Relaxed surfaces of S9Er8H8Li2 (R-3m)

Miller indices refer to the conventional cell with roughly a = 3.7 Å, c = 98.2 Å. A slab's termination, or an adsorbate's site, needn't be the most stable one. Unless it was free, the lattice is the bulk crystal's, which may come from another functional.

A (0001) slab (8 Er, 8 H, 2 Li and 9 S atoms), relaxed in r2SCAN:
27
Lattice="3.712 0 0 -1.856 3.2147 0 0 0 46.463" pbc="T T F"
Li 0 0 7.733
S 0 2.143 8.47
H 0 0 10.338
Er 1.856 1.072 10.318
S 0 2.143 12.167
H 0 0 14.012
Er 1.856 1.072 14.012
S 0 2.143 15.858
H 0 0 17.705
Er 1.856 1.072 17.704
S 0 2.143 19.549
H 0 0 21.362
Er 1.856 1.072 21.399
S 0 2.143 23.232
Er 0 0 25.064
H 1.856 1.072 25.101
S 0 2.143 26.914
Er 0 0 28.759
H 1.856 1.072 28.758
S 0 2.143 30.605
Er 0 0 32.451
H 1.856 1.072 32.451
S 0 2.143 34.296
Er 0 0 36.145
H 1.856 1.072 36.125
S 0 2.143 37.993
Li 1.856 1.072 38.73

A (10-11) slab (32 Er, 32 H, 8 Li and 36 S atoms), relaxed in r2SCAN:
108
Lattice="3.712 0 0 -1.856 32.8689 0 0 0 30.0428" pbc="T T F"
H 0 12.927 7.381
H 0 9.175 7.559
H 0 5.363 7.705
H 0 1.524 7.901
Er 1.856 13.115 8.616
Er 1.856 9.242 8.767
Er 1.856 5.375 8.914
Er 1.856 1.465 9.132
Li 0 17.501 9.352
S 0 14.898 9.456
S 0 11.132 9.622
S 0 7.353 9.746
S 0 3.576 9.918
S 1.856 32.714 10.224
S 1.856 18.267 10.497
S 1.856 29.12 10.483
Li 1.856 15.837 10.621
S 1.856 25.476 10.639
H 1.856 13.006 10.671
S 1.856 21.848 10.717
H 1.856 9.278 10.804
H 1.856 5.528 10.946
H 1.856 1.829 11.151
Er 0 30.867 11.431
Er 0 27.292 11.556
Er 0 20.114 11.714
Er 0 23.708 11.677
Er 0 13.098 11.811
Er 0 9.336 11.936
Er 0 5.562 12.073
Er 0 1.8 12.254
H 1.856 31.016 12.525
Li 1.856 17.529 12.715
H 1.856 27.38 12.715
S 1.856 14.91 12.787
H 1.856 23.707 12.843
S 1.856 11.219 12.865
H 1.856 20.017 12.851
S 1.856 7.49 12.974
S 1.856 3.767 13.15
S 1.856 0.07 13.414
S 0 29.258 13.69
H 0 13.081 13.931
Li 0 15.778 13.927
S 0 18.225 13.935
S 0 21.882 13.933
S 0 25.576 13.852
H 0 9.392 14.014
H 0 5.676 14.147
H 0 2.001 14.355
Er 1.856 31.155 14.606
Er 1.856 27.453 14.781
Er 1.856 23.76 14.906
Er 1.856 20.059 14.975
Er 1.856 9.423 15.136
Er 1.856 13.124 15.068
Er 1.856 5.731 15.262
Er 1.856 2.028 15.437
H 0 31.182 15.688
H 0 27.507 15.896
H 0 23.791 16.028
S 0 11.301 16.11
S 0 14.958 16.108
Li 0 17.405 16.115
H 0 20.102 16.112
S 0 7.607 16.191
S 0 3.925 16.352
S 0 0.244 16.629
S 1.856 29.416 16.893
S 1.856 25.694 17.069
H 1.856 9.477 17.2
H 1.856 13.167 17.192
S 1.856 21.964 17.178
H 1.856 5.803 17.328
Li 1.856 15.655 17.328
S 1.856 18.273 17.256
H 1.856 2.168 17.518
Er 0 31.384 17.789
Er 0 27.621 17.969
Er 0 23.848 18.107
Er 0 20.085 18.232
Er 0 13.07 18.329
Er 0 9.476 18.366
Er 0 5.892 18.487
Er 0 2.316 18.612
H 1.856 31.354 18.892
H 1.856 27.655 19.097
H 1.856 23.906 19.239
S 1.856 11.335 19.326
S 1.856 7.707 19.404
Li 1.856 17.346 19.422
H 1.856 20.177 19.372
S 1.856 14.916 19.546
S 1.856 4.063 19.56
S 1.856 0.469 19.819
S 0 29.607 20.125
S 0 25.83 20.297
S 0 22.052 20.421
S 0 18.285 20.587
Li 0 15.683 20.691
Er 1.856 31.719 20.911
Er 1.856 27.808 21.129
Er 1.856 23.942 21.276
Er 1.856 20.068 21.427
H 0 31.659 22.142
H 0 27.821 22.338
H 0 24.008 22.484
H 0 20.257 22.662

A (10-14) slab (32 Er, 32 H, 8 Li and 36 S atoms), relaxed in r2SCAN:
108
Lattice="3.712 0 0 0 33.1299 0 0 0 32.4266" pbc="T T F"
H 0 11.55 7.25
H 0 7.926 7.858
H 0 4.179 8.401
Er 1.856 11.896 8.458
H 0 0.395 8.99
Er 1.856 8.122 9.053
S 0 13.739 9.093
Er 1.856 4.316 9.605
S 0 10.086 9.708
Li 1.856 14.689 10.047
Er 1.856 0.461 10.224
S 0 6.366 10.23
H 1.856 12.086 10.531
S 0 2.64 10.791
H 1.856 8.4 11.073
S 0 32.096 11.478
H 1.856 4.691 11.607
Er 0 12.335 11.632
S 0 28.549 12.11
H 1.856 1.037 12.194
Er 0 8.597 12.185
Li 1.856 16.905 12.319
S 1.856 14.344 12.352
Er 0 4.853 12.722
S 0 24.938 12.657
S 1.856 10.593 12.899
Er 1.856 30.385 12.87
S 0 21.342 13.126
Er 0 1.128 13.294
S 0 17.783 13.271
S 1.856 6.872 13.412
Er 1.856 26.842 13.37
Li 0 15.293 13.501
H 0 12.606 13.739
Er 1.856 23.287 13.877
H 0 30.652 13.942
S 1.856 3.184 13.979
H 0 8.887 14.239
Er 1.856 19.722 14.305
H 0 27.051 14.513
S 1.856 32.661 14.626
H 0 5.193 14.769
Er 1.856 12.739 14.889
H 0 23.407 15.038
Er 1.856 9.038 15.347
S 1.856 29.027 15.285
H 0 1.556 15.36
H 0 19.753 15.442
Li 0 17.173 15.533
S 0 14.659 15.741
S 1.856 25.375 15.837
Er 1.856 5.37 15.87
Er 0 31.014 15.996
S 0 11.014 16.099
S 1.856 21.7 16.328
Er 1.856 1.7 16.431
S 0 7.339 16.59
Er 0 27.344 16.557
S 1.856 18.055 16.686
Li 1.856 15.541 16.893
H 1.856 12.961 16.985
S 0 3.687 17.141
Er 0 23.676 17.08
H 1.856 31.158 17.067
H 1.856 9.307 17.389
Er 0 19.975 17.538
H 1.856 27.521 17.658
S 0 0.052 17.801
H 1.856 5.663 17.914
Er 0 12.992 18.122
H 1.856 23.827 18.188
S 0 29.53 18.448
H 1.856 2.062 18.485
Er 0 9.427 18.549
H 1.856 20.108 18.688
Li 1.856 17.421 18.926
S 0 25.842 19.015
Er 0 5.872 19.056
Er 1.856 31.586 19.133
S 1.856 14.931 19.156
S 1.856 11.372 19.3
S 0 22.121 19.528
Er 0 2.329 19.557
Er 1.856 27.861 19.704
S 1.856 7.776 19.77
Li 0 15.809 20.108
S 0 18.37 20.075
Er 1.856 24.117 20.241
H 0 31.677 20.232
S 1.856 4.165 20.316
Er 1.856 20.379 20.795
H 0 28.023 20.82
S 1.856 0.618 20.949
H 0 24.314 21.354
S 1.856 30.074 21.636
H 0 20.628 21.896
S 1.856 26.348 22.196
Er 0 32.253 22.202
Li 0 18.025 22.379
S 1.856 22.628 22.718
Er 0 28.398 22.822
S 1.856 18.975 23.334
Er 0 24.592 23.373
H 1.856 32.319 23.437
Er 0 20.818 23.968
H 1.856 28.535 24.025
H 1.856 24.788 24.569
H 1.856 21.164 25.176
